Relaxed structures from a DFT study of these cases:
- HfCl4 adsorbed on a full inhibitor layer of butanethiol (bound by BuSH → C4H9S* + H*; 4.4 per nm²) on bare NiSi(010), in the setting Pnma, whose b is the shortest axis
- the reaction [C4H9S]* + HfCl4 → Cl* + [C4H9S]HfCl3* at a full inhibitor layer of butanethiol (bound by BuSH → C4H9S* + H*; 4.4 per nm²) on bare NiSi(010), in the setting Pnma, whose b is the shortest axis
- the reaction HfCl4 → HfCl3* + Cl* at a full inhibitor layer of butanethiol (bound by BuSH → C4H9S* + H*; 4.4 per nm²) on bare NiSi(010), in the setting Pnma, whose b is the shortest axis
- HfCl4 adsorbed on a full inhibitor layer of butanethiol (bound by BuSH → C4H9S* + H*; 4.4 per nm²), less one molecule per cell, on bare NiSi(010), in the setting Pnma, whose b is the shortest axis
- the reaction [C4H9S]* + HfCl4 → Cl* + [C4H9S]HfCl3 at a full inhibitor layer of butanethiol (bound by BuSH → C4H9S* + H*; 4.4 per nm²), less one molecule per cell, on bare NiSi(010), in the setting Pnma, whose b is the shortest axis
- the reaction HfCl4 → HfCl3* + Cl* at a full inhibitor layer of butanethiol (bound by BuSH → C4H9S* + H*; 4.4 per nm²), less one molecule per cell, on bare NiSi(010), in the setting Pnma, whose b is the shortest axis

They can include metastable forms and reference structures, such as a clean host or a free molecule. Learned potentials proposed many of the starting structures, and made any amorphous part.

A slab (C20Cl4H50HfNi40S5Si40), relaxed in r2SCAN+rVV10 with the first 32 atoms held:
160
Lattice="10.1792 0 0 0 11.0949 0 0 0 30" pbc="T T F"
Si 4.181 0.468 6
Si 9.271 0.468 6
Si 1.636 2.305 6
Si 6.726 2.305 6
Ni 5.048 3.819 6
Ni 10.138 3.819 6
Ni 2.503 4.502 6
Ni 7.593 4.502 6
Si 4.181 6.016 6
Si 9.271 6.016 6
Si 1.636 7.853 6
Si 6.726 7.853 6
Ni 5.048 9.367 6
Ni 10.138 9.367 6
Ni 2.503 10.049 6
Ni 7.593 10.049 6
Ni 2.586 1.045 7.674
Ni 7.676 1.045 7.674
Ni 0.041 1.728 7.674
Ni 5.131 1.728 7.674
Si 3.453 3.242 7.674
Si 8.543 3.242 7.674
Si 0.908 5.079 7.674
Si 5.998 5.079 7.674
Ni 2.586 6.593 7.674
Ni 7.676 6.593 7.674
Ni 0.041 7.276 7.674
Ni 5.131 7.276 7.674
Si 3.453 8.79 7.674
Si 8.543 8.79 7.674
Si 0.908 10.626 7.674
Si 5.998 10.626 7.674
Si 4.187 0.463 9.317
Si 9.275 0.48 9.332
Si 1.622 2.328 9.329
Si 6.71 2.357 9.302
Ni 2.477 4.502 9.35
Si 4.179 5.975 9.304
Si 9.286 5.996 9.329
Si 1.623 7.831 9.33
Si 6.759 7.882 9.295
Ni 5.039 9.371 9.343
Ni 2.5 10.042 9.342
Ni 5.028 3.817 9.378
Ni 10.118 3.823 9.383
Ni 7.586 4.508 9.361
Ni 10.121 9.364 9.353
Ni 7.579 10.052 9.36
Ni 7.632 1.069 10.898
Ni 5.192 7.265 10.892
Si 0.933 10.701 10.932
Ni 2.624 1.081 10.976
Ni 5.104 1.713 11.027
Si 3.451 3.25 11.043
Ni 2.604 6.563 10.994
Ni 7.696 6.592 10.972
Ni 0.021 7.256 11.016
Si 3.431 8.7 10.965
Si 8.531 8.761 11.04
Si 5.922 10.65 11.04
Ni 0.048 1.747 11.071
Si 8.554 3.279 11.118
Si 0.899 5.069 11.119
Si 6.037 5.096 11.081
Si 9.186 0.416 12.5
Si 6.676 2.39 12.542
Ni 4.939 9.282 12.543
Ni 10.126 9.432 12.511
Ni 2.413 9.971 12.494
Ni 7.497 10.063 12.502
Si 1.644 2.422 12.598
Ni 5.005 3.923 12.643
Ni 2.531 4.561 12.599
Si 9.221 5.937 12.637
Si 4.215 6.12 12.605
Si 1.551 7.803 12.599
Si 6.741 7.943 12.579
Si 4.112 0.343 12.674
Ni 10.1 3.837 12.75
Ni 7.527 4.433 12.775
H 2.049 1.765 13.85
H 7.005 7.265 13.861
S 7.61 0.662 14.046
H 4.304 0.967 14.022
H 9.402 6.609 14.01
H 1.547 7.199 13.952
S 4.206 7.821 14.155
S 1.085 10.483 14.183
Cl 3.665 4.001 14.523
S 9.881 3.505 15.004
S 7.013 4.983 14.953
H 5.983 2.856 15.369
H 1.554 2.08 15.515
H 6.119 7.248 15.51
H 1.69 8.588 15.56
H 9.038 10.829 15.635
C 5.208 7.808 15.679
C 8.247 0.475 15.769
H 5.469 8.865 15.787
C 1.406 9.62 15.76
H 8.707 1.436 15.993
C 6.537 3.544 16.011
C 1.054 2.867 16.074
Hf 9.225 5.752 16.056
H 1.762 3.681 16.211
Cl 8.563 8.043 16.181
H 3.457 10.077 16.244
H 7.463 3.061 16.324
H 0.451 9.598 16.288
Cl 1.347 6.164 16.448
H 2.371 0.337 16.462
H 6.89 10.132 16.613
C 2.454 10.347 16.592
H 4.191 6.243 16.724
C 7.262 0.041 16.831
H 6.403 0.714 16.866
H 4.697 4.216 16.906
C 4.456 7.291 16.881
H 3.515 7.829 17.001
C 5.708 3.952 17.222
H 0.419 1.268 17.381
C 0.553 2.354 17.422
H 9.754 2.777 17.665
H 6.144 4.839 17.682
H 5.081 1.994 17.872
H 6.222 6.865 18.047
C 5.298 7.444 18.142
C 2.28 10.002 18.071
H 8.866 10.476 18.1
C 7.997 0.046 18.177
H 5.617 8.487 18.226
H 2.199 8.916 18.183
H 2.519 2.335 18.285
C 5.649 2.844 18.27
Cl 8.697 5.13 18.255
H 8.397 1.05 18.352
H 1.319 10.404 18.411
H 6.664 2.48 18.459
C 1.523 2.715 18.539
H 1.615 3.807 18.577
H 4.371 10.158 18.588
H 3.453 0.532 18.903
C 3.409 10.536 18.936
H 4.173 6.006 19.3
H 6.832 9.685 19.288
H 4.021 3.682 19.439
C 4.536 7.031 19.391
C 7.147 10.726 19.368
H 6.253 0.252 19.453
H 3.666 7.672 19.549
C 5.035 3.302 19.584
H 0.984 1.095 19.881
C 1.08 2.184 19.894
H 5.63 4.103 20.029
H 3.294 10.24 19.981
H 0.107 2.6 20.168
H 4.983 2.482 20.304
H 5.162 7.088 20.283
H 7.713 10.828 20.296
H 1.789 2.447 20.68

A slab (C16ClH41Ni40S4Si40), relaxed in r2SCAN+rVV10 with the first 32 atoms held:
142
Lattice="10.1792 0 0 0 11.0949 0 0 0 30" pbc="T T F"
Si 4.181 0.468 6
Si 9.271 0.468 6
Si 1.636 2.305 6
Si 6.726 2.305 6
Ni 5.048 3.819 6
Ni 10.138 3.819 6
Ni 2.503 4.502 6
Ni 7.593 4.502 6
Si 4.181 6.016 6
Si 9.271 6.016 6
Si 1.636 7.853 6
Si 6.726 7.853 6
Ni 5.048 9.367 6
Ni 10.138 9.367 6
Ni 2.503 10.049 6
Ni 7.593 10.049 6
Ni 2.586 1.045 7.674
Ni 7.676 1.045 7.674
Ni 0.041 1.728 7.674
Ni 5.131 1.728 7.674
Si 3.453 3.242 7.674
Si 8.543 3.242 7.674
Si 0.908 5.079 7.674
Si 5.998 5.079 7.674
Ni 2.586 6.593 7.674
Ni 7.676 6.593 7.674
Ni 0.041 7.276 7.674
Ni 5.131 7.276 7.674
Si 3.453 8.79 7.674
Si 8.543 8.79 7.674
Si 0.908 10.626 7.674
Si 5.998 10.626 7.674
Si 9.287 0.45 9.316
Si 4.172 0.476 9.326
Si 1.657 2.333 9.343
Si 6.676 2.349 9.286
Si 4.179 6.005 9.322
Si 9.277 5.999 9.328
Si 1.643 7.843 9.332
Si 6.737 7.867 9.312
Ni 5.028 9.371 9.335
Ni 2.503 10.053 9.336
Ni 5.012 3.825 9.366
Ni 10.14 3.829 9.391
Ni 2.504 4.508 9.367
Ni 7.566 4.51 9.357
Ni 10.129 9.356 9.351
Ni 7.572 10.033 9.364
Ni 7.608 1.022 10.853
Si 0.968 10.683 10.945
Ni 2.629 1.118 11.047
Ni 0.075 1.726 11.025
Ni 5.097 1.71 11.038
Si 8.507 3.161 10.971
Ni 2.623 6.606 11.024
Ni 7.68 6.574 10.987
Ni 0.037 7.266 11
Ni 5.17 7.283 10.954
Si 8.528 8.73 11.028
Si 3.439 8.758 11.011
Si 5.877 10.625 11.046
Si 3.53 3.315 11.132
Si 0.958 5.132 11.065
Si 5.943 5.103 11.073
Si 9.205 0.394 12.432
Ni 10.063 3.835 12.415
Si 6.678 2.366 12.505
Ni 10.113 9.41 12.499
Ni 7.495 10.064 12.463
Si 1.607 2.425 12.642
Ni 7.556 4.416 12.563
Si 1.533 7.803 12.638
Si 6.746 7.943 12.608
Ni 4.946 9.314 12.625
Ni 2.399 9.98 12.565
Si 4.094 0.371 12.721
Ni 2.516 4.568 12.66
Si 9.231 5.941 12.664
Si 4.165 6.196 12.682
Ni 5.082 4.096 12.958
H 7.026 7.289 13.913
S 7.61 0.671 13.959
H 4.294 1.033 14.048
H 1.692 1.838 14.004
H 9.344 6.584 14.008
H 1.502 7.2 13.998
S 0.998 10.405 14.242
S 4.192 7.854 14.262
S 6.658 4.864 14.51
Cl 3.458 3.891 14.691
H 8.811 9.496 15.334
H 6.146 2.746 15.538
H 7.897 3.074 15.517
H 7.086 9.449 15.577
C 6.913 3.506 15.71
H 6.021 7.149 15.691
H 1.823 8.604 15.657
H 3.566 10.319 15.737
C 7.938 0.312 15.756
C 1.536 9.644 15.821
C 5.039 7.589 15.863
H 8.871 0.816 16.015
C 8.006 9.906 15.952
H 5.165 8.612 16.235
H 2.441 0.449 16.272
H 7.111 0.766 16.304
C 2.684 10.479 16.369
H 4.162 5.734 16.479
H 0.673 9.672 16.491
C 4.211 6.767 16.833
H 3.178 7.132 16.844
H 9.435 7.762 17.026
C 6.823 4.04 17.129
H 7.714 7.433 17.132
H 7.505 4.891 17.239
H 5.812 4.421 17.297
C 8.226 9.521 17.414
C 8.52 8.033 17.558
H 5.118 10.669 17.681
H 9.055 10.106 17.828
C 3.015 10.171 17.824
H 3.17 9.095 17.95
H 8.158 2.594 18.002
H 7.343 9.791 18.004
H 6.464 2.143 18.085
H 4.097 0.917 18.191
C 7.153 2.99 18.185
H 5.805 6.434 18.247
C 4.783 6.822 18.248
C 4.248 10.934 18.29
H 2.156 10.43 18.454
H 8.638 7.745 18.605
H 4.859 7.866 18.573
H 3.846 4.988 18.924
C 3.928 6.034 19.231
H 2.914 6.439 19.276
H 4.494 10.721 19.333
C 7.068 3.553 19.597
H 7.756 4.392 19.722
H 6.061 3.917 19.811
H 4.345 6.058 20.239
H 7.318 2.8 20.346

A slab (C16Cl4H40HfNi40S4Si40), relaxed in r2SCAN+rVV10 with the first 32 atoms held:
145
Lattice="10.1792 0 0 0 11.0949 0 0 0 30" pbc="T T F"
Si 4.181 0.468 6
Si 9.271 0.468 6
Si 1.636 2.305 6
Si 6.726 2.305 6
Ni 5.048 3.819 6
Ni 10.138 3.819 6
Ni 2.503 4.502 6
Ni 7.593 4.502 6
Si 4.181 6.016 6
Si 9.271 6.016 6
Si 1.636 7.853 6
Si 6.726 7.853 6
Ni 5.048 9.367 6
Ni 10.138 9.367 6
Ni 2.503 10.049 6
Ni 7.593 10.049 6
Ni 2.586 1.045 7.674
Ni 7.676 1.045 7.674
Ni 0.041 1.728 7.674
Ni 5.131 1.728 7.674
Si 3.453 3.242 7.674
Si 8.543 3.242 7.674
Si 0.908 5.079 7.674
Si 5.998 5.079 7.674
Ni 2.586 6.593 7.674
Ni 7.676 6.593 7.674
Ni 0.041 7.276 7.674
Ni 5.131 7.276 7.674
Si 3.453 8.79 7.674
Si 8.543 8.79 7.674
Si 0.908 10.626 7.674
Si 5.998 10.626 7.674
Si 4.195 0.448 9.325
Si 9.273 0.486 9.339
Si 1.616 2.324 9.317
Si 6.707 2.333 9.316
Si 4.202 6.02 9.341
Si 9.261 6.023 9.335
Si 1.643 7.866 9.319
Si 6.711 7.856 9.325
Ni 5.027 9.351 9.341
Ni 10.12 9.369 9.348
Ni 2.507 10.042 9.337
Ni 5.03 3.823 9.392
Ni 10.122 3.827 9.38
Ni 2.493 4.516 9.358
Ni 7.59 4.506 9.365
Ni 7.571 10.048 9.352
Ni 7.653 1.04 10.913
Ni 2.594 1.051 10.948
Si 0.936 10.675 10.914
Ni 5.095 1.675 11.037
Si 3.416 3.218 11.033
Si 6.015 5.113 11.048
Si 0.902 5.157 11.02
Ni 2.62 6.62 10.988
Ni 7.67 6.619 11.017
Ni 0.043 7.298 10.995
Si 8.513 8.787 11.02
Si 5.955 10.578 11.047
Ni 0.068 1.729 11.118
Si 8.55 3.231 11.079
Ni 5.155 7.266 11.055
Si 3.458 8.791 11.074
Si 6.685 2.348 12.525
Ni 4.975 3.844 12.523
Ni 10.105 9.402 12.457
Si 4.14 0.336 12.59
Si 9.287 0.432 12.641
Si 1.703 2.385 12.639
Ni 10.157 3.871 12.606
Ni 7.519 4.445 12.622
Ni 2.47 4.537 12.6
Si 9.201 5.985 12.611
Si 1.598 7.872 12.592
Si 6.795 7.984 12.617
Ni 2.38 10.057 12.6
Ni 7.539 10.102 12.556
Si 4.116 6.002 12.674
Ni 4.958 9.31 12.751
H 9.311 6.658 13.931
S 7.503 0.889 14.035
H 2.09 1.83 13.958
H 1.664 7.318 13.968
H 7.177 7.384 13.998
S 0.741 10.679 14.149
S 1.128 4.675 14.371
S 4.523 7.675 14.432
Cl 6.831 4.822 14.875
H 2.624 8.853 15.245
H 5.38 2.384 15.533
H 9.121 9.876 15.506
H 2.145 2.812 15.599
H 0.328 8.797 15.587
C 0.029 9.846 15.624
C 7.29 1.441 15.796
C 1.52 3.67 15.848
C 3.336 8.201 15.75
H 5.287 0.657 15.869
H 7.824 2.387 15.885
H 9.976 2.421 16.018
H 1.746 6.778 16.048
Hf 6.7 6.992 15.984
C 5.819 1.577 16.132
H 7.783 0.677 16.4
H 3.968 8.821 16.392
H 9.692 4.09 16.473
H 2.107 4.349 16.473
H 3.323 6.2 16.542
C 2.677 7.081 16.537
Cl 6.597 9.316 16.487
C 0.236 3.27 16.554
Cl 8.937 6.801 16.691
H 0.341 0.521 16.802
C 0.492 10.537 16.898
H 1.572 10.391 17.015
H 3.784 2.99 17.474
C 5.633 1.877 17.619
H 3.556 1.249 17.665
Cl 5.611 6.088 17.844
H 6.217 2.764 17.886
C 4.171 2.1 17.975
C 0.441 2.942 18.029
C 2.412 7.511 17.976
H 1.727 8.361 17.975
H 1.129 2.096 18.136
H 9.865 8.935 18.101
C 9.935 10.025 18.139
H 8.9 10.382 18.115
H 6.042 1.043 18.201
H 8.817 1.763 18.333
H 0.897 6.026 18.401
H 3.349 7.865 18.419
H 0.934 3.79 18.511
H 8.611 3.494 18.606
C 9.302 2.656 18.735
C 1.835 6.39 18.825
H 2.534 5.551 18.88
H 4.036 2.238 19.05
C 0.43 10.45 19.437
H 0.507 0.44 19.512
H 1.442 10.042 19.503
H 9.441 2.501 19.807
H 1.633 6.725 19.844
H 10.05 10.095 20.304

A slab (C16Cl4H40HfNi40S4Si40), relaxed in r2SCAN+rVV10 with the first 32 atoms held:
145
Lattice="10.1792 0 0 0 11.0949 0 0 0 30" pbc="T T F"
Si 4.181 0.468 6
Si 9.271 0.468 6
Si 1.636 2.305 6
Si 6.726 2.305 6
Ni 5.048 3.819 6
Ni 10.138 3.819 6
Ni 2.503 4.502 6
Ni 7.593 4.502 6
Si 4.181 6.016 6
Si 9.271 6.016 6
Si 1.636 7.853 6
Si 6.726 7.853 6
Ni 5.048 9.367 6
Ni 10.138 9.367 6
Ni 2.503 10.049 6
Ni 7.593 10.049 6
Ni 2.586 1.045 7.674
Ni 7.676 1.045 7.674
Ni 0.041 1.728 7.674
Ni 5.131 1.728 7.674
Si 3.453 3.242 7.674
Si 8.543 3.242 7.674
Si 0.908 5.079 7.674
Si 5.998 5.079 7.674
Ni 2.586 6.593 7.674
Ni 7.676 6.593 7.674
Ni 0.041 7.276 7.674
Ni 5.131 7.276 7.674
Si 3.453 8.79 7.674
Si 8.543 8.79 7.674
Si 0.908 10.626 7.674
Si 5.998 10.626 7.674
Si 4.204 0.461 9.334
Si 9.262 0.487 9.346
Si 1.617 2.326 9.318
Si 6.704 2.329 9.324
Si 4.201 6.018 9.342
Si 9.264 6.015 9.33
Si 1.65 7.869 9.317
Si 6.705 7.85 9.326
Ni 5.024 9.353 9.339
Ni 10.127 9.37 9.349
Ni 2.512 10.046 9.335
Ni 5.03 3.822 9.389
Ni 10.12 3.823 9.375
Ni 2.495 4.514 9.364
Ni 7.588 4.504 9.363
Ni 7.565 10.048 9.365
Ni 2.605 1.05 10.937
Ni 7.635 1.052 10.94
Si 0.936 10.685 10.917
Si 3.432 3.224 11.044
Si 0.896 5.148 11.022
Ni 2.616 6.619 10.989
Ni 7.676 6.6 11.011
Ni 0.058 7.292 10.988
Si 8.533 8.745 10.985
Si 5.934 10.588 11.048
Ni 0.052 1.726 11.117
Ni 5.105 1.683 11.08
Si 8.554 3.249 11.081
Si 6.004 5.109 11.05
Ni 5.148 7.262 11.057
Si 3.453 8.79 11.069
Ni 7.556 10.062 12.437
Ni 10.091 9.417 12.459
Si 4.142 0.328 12.617
Si 1.687 2.39 12.599
Si 6.736 2.378 12.571
Ni 4.985 3.853 12.555
Ni 10.157 3.876 12.62
Ni 2.459 4.549 12.587
Ni 7.525 4.484 12.618
Si 9.223 5.994 12.621
Si 1.589 7.871 12.594
Si 6.793 7.977 12.597
Ni 2.375 10.051 12.605
Si 9.21 0.464 12.654
Si 4.109 6.015 12.685
Ni 4.951 9.31 12.746
H 2.098 1.785 13.877
H 9.359 6.647 13.951
H 1.629 7.311 13.969
H 7.192 7.422 13.985
S 0.766 10.689 14.127
S 7.745 1.145 14.245
S 1.186 4.543 14.444
S 4.497 7.683 14.435
H 3.718 3.176 14.644
Cl 6.761 4.934 14.87
H 8.768 3.109 15.173
H 2.606 8.829 15.319
C 8.511 2.135 15.597
H 1.345 2.439 15.628
H 0.324 8.835 15.603
C 0.106 9.903 15.648
H 9.198 10.013 15.595
C 3.379 3.168 15.69
C 1.87 3.39 15.723
H 3.23 1.032 15.845
H 9.44 1.596 15.8
C 3.307 8.138 15.788
H 1.756 6.65 15.905
Hf 6.699 7.123 15.972
H 4.841 1.652 16.116
H 3.898 4.002 16.177
C 3.786 1.844 16.333
Cl 6.604 9.469 16.34
H 3.308 6.109 16.494
C 2.631 6.966 16.479
H 3.937 8.706 16.478
H 6.722 2.763 16.609
H 1.55 3.853 16.661
Cl 8.932 6.897 16.683
H 0.762 0.548 16.753
C 7.652 2.236 16.84
C 0.678 10.56 16.899
H 1.702 10.209 17.069
H 7.378 1.235 17.191
H 8.645 3.997 17.572
C 3.558 1.804 17.838
C 8.4 2.993 17.936
Cl 5.597 6.3 17.862
C 2.222 7.287 17.915
H 1.436 8.048 17.914
H 9.01 10.752 17.976
H 2.504 1.952 18.089
H 9.356 2.49 18.132
H 0.869 5.608 18.138
C 9.992 10.29 18.127
H 9.8 9.216 18.215
H 3.866 0.847 18.263
H 4.129 2.592 18.337
H 3.077 7.715 18.449
C 1.732 6.044 18.646
H 2.521 5.288 18.689
H 6.647 3.61 19.043
C 7.59 3.087 19.22
H 0.62 0.799 19.348
C 0.451 10.815 19.405
H 7.355 2.092 19.609
H 1.42 10.34 19.581
H 1.432 6.275 19.67
H 8.131 3.633 19.994
H 9.998 10.622 20.273

A slab (C16H40Ni40S4Si40), relaxed in r2SCAN+rVV10 with the first 32 atoms held:
140
Lattice="10.1792 0 0 0 11.0949 0 0 0 27.5" pbc="T T F"
Si 4.181 0.468 6
Si 9.271 0.468 6
Si 1.636 2.305 6
Si 6.726 2.305 6
Ni 5.048 3.819 6
Ni 10.138 3.819 6
Ni 2.503 4.502 6
Ni 7.593 4.502 6
Si 4.181 6.016 6
Si 9.271 6.016 6
Si 1.636 7.853 6
Si 6.726 7.853 6
Ni 5.048 9.367 6
Ni 10.138 9.367 6
Ni 2.503 10.049 6
Ni 7.593 10.049 6
Ni 2.586 1.045 7.674
Ni 7.676 1.045 7.674
Ni 0.041 1.728 7.674
Ni 5.131 1.728 7.674
Si 3.453 3.242 7.674
Si 8.543 3.242 7.674
Si 0.908 5.079 7.674
Si 5.998 5.079 7.674
Ni 2.586 6.593 7.674
Ni 7.676 6.593 7.674
Ni 0.041 7.276 7.674
Ni 5.131 7.276 7.674
Si 3.453 8.79 7.674
Si 8.543 8.79 7.674
Si 0.908 10.626 7.674
Si 5.998 10.626 7.674
Si 4.202 0.473 9.342
Si 1.626 2.315 9.325
Si 6.695 2.319 9.328
Si 4.186 6.024 9.333
Si 9.276 5.999 9.325
Si 1.65 7.867 9.321
Si 6.703 7.867 9.309
Ni 5.02 9.364 9.329
Ni 2.512 10.052 9.327
Si 9.259 0.493 9.358
Ni 5.022 3.826 9.395
Ni 10.135 3.811 9.364
Ni 2.495 4.509 9.357
Ni 7.586 4.492 9.39
Ni 10.128 9.371 9.352
Ni 7.562 10.057 9.373
Si 0.948 10.678 10.917
Ni 2.608 1.049 10.955
Ni 7.625 1.059 10.962
Si 8.588 3.193 11.037
Si 0.917 5.137 11.021
Si 5.954 5.17 11.023
Ni 2.622 6.615 10.994
Ni 7.681 6.607 10.955
Ni 0.062 7.28 10.988
Ni 5.146 7.293 11.032
Si 8.525 8.717 10.964
Si 5.921 10.597 11.043
Ni 0.064 1.704 11.142
Ni 5.101 1.696 11.104
Si 3.426 3.236 11.059
Si 3.436 8.801 11.06
Ni 7.554 4.52 12.408
Ni 10.089 9.41 12.421
Ni 7.569 10.053 12.38
Ni 4.998 3.904 12.546
Si 4.141 0.311 12.621
Si 1.689 2.387 12.611
Si 6.736 2.438 12.593
Ni 10.151 3.883 12.616
Ni 2.468 4.547 12.621
Si 9.219 6.006 12.617
Si 1.59 7.86 12.593
Si 6.823 7.953 12.628
Ni 2.356 10.043 12.623
Si 9.178 0.47 12.701
Si 4.108 6.059 12.734
Ni 4.951 9.301 12.725
H 2.059 1.763 13.895
H 7.16 7.316 13.929
H 9.33 6.631 13.971
H 1.614 7.309 13.976
S 0.691 10.634 14.184
S 7.728 1.319 14.338
S 4.57 7.693 14.307
S 1.171 4.567 14.47
H 3.65 3.135 14.822
H 9.116 3.184 14.881
H 6.722 3.977 15.104
H 8.941 9.524 15.074
H 2.612 8.684 15.323
H 0.229 8.584 15.364
C 9.981 9.59 15.412
C 8.364 2.636 15.458
H 1.193 2.401 15.564
C 1.717 3.341 15.745
C 3.464 8.124 15.711
C 3.221 3.104 15.832
H 3.111 0.962 15.859
H 2.403 6.282 15.909
C 7.288 3.581 15.958
H 8.639 5.246 16.055
H 8.859 2.115 16.282
H 6.36 6.204 16.348
H 4.089 8.81 16.293
H 4.637 1.601 16.43
H 3.697 3.921 16.387
C 3.554 1.757 16.473
C 3.034 6.926 16.53
H 6.572 3.052 16.597
H 1.327 3.759 16.677
C 7.92 4.748 16.716
H 9.748 0.132 16.785
H 3.91 6.334 16.816
C 10.079 10.182 16.806
H 0.947 10.2 17.13
C 6.881 5.752 17.196
H 1.521 8.101 17.502
H 8.175 9.489 17.513
H 8.495 4.363 17.567
H 9.472 8.331 17.725
H 6.134 5.27 17.835
H 0.803 5.751 17.769
H 7.343 6.556 17.773
C 2.262 7.346 17.779
C 9.228 9.397 17.8
C 3.069 1.627 17.912
H 1.98 1.702 17.975
H 3.356 0.666 18.343
C 1.553 6.173 18.444
H 3.491 2.415 18.542
H 2.943 7.831 18.487
H 2.257 5.377 18.698
C 9.431 9.873 19.232
H 9.191 10.935 19.331
H 1.045 6.478 19.362
H 0.293 9.741 19.54
H 8.801 9.322 19.931

A slab (C16H40Ni40S4Si40), relaxed in r2SCAN+rVV10 with the first 32 atoms held:
140
Lattice="10.1792 0 0 0 11.0949 0 0 0 27.5" pbc="T T F"
Si 4.181 0.468 6
Si 9.271 0.468 6
Si 1.636 2.305 6
Si 6.726 2.305 6
Ni 5.048 3.819 6
Ni 10.138 3.819 6
Ni 2.503 4.502 6
Ni 7.593 4.502 6
Si 4.181 6.016 6
Si 9.271 6.016 6
Si 1.636 7.853 6
Si 6.726 7.853 6
Ni 5.048 9.367 6
Ni 10.138 9.367 6
Ni 2.503 10.049 6
Ni 7.593 10.049 6
Ni 2.586 1.045 7.674
Ni 7.676 1.045 7.674
Ni 0.041 1.728 7.674
Ni 5.131 1.728 7.674
Si 3.453 3.242 7.674
Si 8.543 3.242 7.674
Si 0.908 5.079 7.674
Si 5.998 5.079 7.674
Ni 2.586 6.593 7.674
Ni 7.676 6.593 7.674
Ni 0.041 7.276 7.674
Ni 5.131 7.276 7.674
Si 3.453 8.79 7.674
Si 8.543 8.79 7.674
Si 0.908 10.626 7.674
Si 5.998 10.626 7.674
Si 4.183 0.443 9.308
Si 9.294 0.459 9.333
Si 1.621 2.329 9.303
Si 6.699 2.357 9.292
Si 4.182 6.037 9.342
Si 9.269 6.037 9.349
Si 1.638 7.841 9.342
Si 6.719 7.857 9.333
Ni 5.027 9.35 9.338
Ni 10.124 9.357 9.347
Ni 2.494 10.027 9.336
Ni 5.016 3.837 9.39
Ni 10.132 3.837 9.361
Ni 2.488 4.516 9.357
Ni 7.588 4.518 9.391
Ni 7.591 10.039 9.356
Ni 2.589 1.034 10.925
Ni 7.65 1.063 10.89
Ni 5.109 1.701 11.001
Si 3.395 3.193 11.01
Si 8.583 3.204 11.024
Si 0.896 5.152 11.033
Si 5.965 5.164 11.027
Ni 2.62 6.6 11.03
Ni 7.672 6.624 11.011
Ni 0.056 7.295 11.046
Si 0.95 10.621 10.977
Si 5.965 10.637 10.97
Ni 0.084 1.729 11.062
Ni 5.136 7.277 11.054
Si 3.425 8.767 11.065
Si 8.54 8.768 11.073
Ni 7.534 4.481 12.448
Si 9.213 0.405 12.474
Si 6.711 2.409 12.545
Ni 4.984 3.815 12.461
Ni 4.992 9.397 12.537
Ni 7.489 10.091 12.505
Si 4.155 0.381 12.582
Si 1.672 2.313 12.631
Ni 10.133 3.854 12.604
Ni 2.446 4.456 12.586
Si 1.615 7.889 12.639
Ni 10.119 9.437 12.596
Ni 2.444 10.057 12.643
Si 4.141 5.934 12.719
Si 9.185 5.988 12.656
Si 6.736 7.951 12.663
H 1.977 1.697 13.941
S 7.618 0.747 13.975
H 9.291 6.652 13.988
H 1.751 7.256 13.969
H 7.073 7.38 13.994
S 1.112 4.635 14.385
S 1.045 10.277 14.398
S 4.367 6.916 14.671
H 6.319 5.497 14.834
H 4.31 4.024 15.191
H 1.481 2.484 15.489
C 5.51 5.764 15.522
H 1.764 8.241 15.535
H 8.499 9.571 15.486
H 3.611 9.923 15.744
C 7.997 0.538 15.775
C 1.256 3.5 15.816
C 1.575 9.27 15.84
H 9.015 0.902 15.918
H 6.826 9.837 15.937
H 9.317 3.213 16.023
H 6.567 3.306 16.03
C 4.804 4.524 16.035
C 7.852 10.168 16.139
H 7.294 1.177 16.31
H 4.657 1.722 16.283
H 5.948 6.345 16.339
H 2.106 3.865 16.398
H 0.725 9.271 16.529
C 2.804 9.883 16.486
C 10.163 3.528 16.647
C 5.749 3.547 16.721
H 4.01 4.825 16.728
H 2.594 10.92 16.776
H 9.944 4.555 16.959
C 5.028 2.276 17.152
H 8.79 7.842 17.29
H 3.517 8.069 17.379
H 0.322 1.603 17.549
H 6.214 4.031 17.589
C 8.216 9.91 17.598
H 5.674 1.606 17.726
C 3.268 9.087 17.701
H 5.29 9.852 17.667
H 4.167 2.511 17.783
H 7.115 8.057 17.798
H 9.23 10.283 17.789
C 0.1 2.628 17.873
C 8.134 8.427 17.939
H 8.153 2.314 18.164
H 7.553 10.485 18.254
H 2.442 8.992 18.417
C 4.469 9.731 18.379
H 0.962 2.945 18.471
C 9.025 2.64 18.736
H 4.218 10.724 18.76
H 8.419 8.236 18.975
H 8.815 3.647 19.105
H 4.836 9.132 19.215
H 9.123 1.979 19.599
